Relaxed crystal structures

MnPt5P (P4/mmm), relaxed in r2SCAN:
{"group": "P4/mmm", "cell": {"a": 3.908, "c": 6.938}, "sites": [["Pt", "1a", 0, 0, 0], ["Pt", "4i", 0, 0.5, 0.2907], ["Mn", "1c", 0.5, 0.5, 0], ["P", "1b", 0, 0, 0.5]]}

TaIr5P (P4/mmm), relaxed in r2SCAN:
{"group": "P4/mmm", "cell": {"a": 3.93, "c": 6.628}, "sites": [["Ir", "1a", 0, 0, 0], ["Ir", "4i", 0, 0.5, 0.2879], ["Ta", "1c", 0.5, 0.5, 0], ["P", "1b", 0, 0, 0.5]]}

VIr5P (P4/mmm), relaxed in r2SCAN:
{"group": "P4/mmm", "cell": {"a": 3.88, "c": 6.541}, "sites": [["Ir", "1a", 0, 0, 0], ["Ir", "4i", 0, 0.5, 0.2826], ["V", "1c", 0.5, 0.5, 0], ["P", "1b", 0, 0, 0.5]]}

TaIr5BeP (P4/mmm), relaxed in r2SCAN:
{"group": "P4/mmm", "cell": {"a": 3.947, "c": 6.806}, "sites": [["Ir", "1a", 0, 0, 0], ["Ir", "4i", 0, 0.5, 0.2895], ["Ta", "1c", 0.5, 0.5, 0], ["P", "1b", 0, 0, 0.5], ["Be", "1d", 0.5, 0.5, 0.5]]}

WIr5P (P4/mmm), relaxed in r2SCAN:
{"group": "P4/mmm", "cell": {"a": 3.907, "c": 6.622}, "sites": [["Ir", "1a", 0, 0, 0], ["Ir", "4i", 0, 0.5, 0.2843], ["W", "1c", 0.5, 0.5, 0], ["P", "1b", 0, 0, 0.5]]}

Ta3Ir13P2 (P4/mmm), relaxed in r2SCAN:
{"group": "P4/mmm", "cell": {"a": 3.925, "c": 17.142}, "sites": [["Ir", "1a", 0, 0, 0], ["Ta", "1c", 0.5, 0.5, 0], ["Ir", "4i", 0, 0.5, 0.1114], ["P", "2g", 0, 0, 0.1934], ["Ir", "4i", 0, 0.5, 0.2758], ["Ir", "2g", 0, 0, 0.3885], ["Ta", "2h", 0.5, 0.5, 0.3842], ["Ir", "2e", 0, 0.5, 0.5]]}
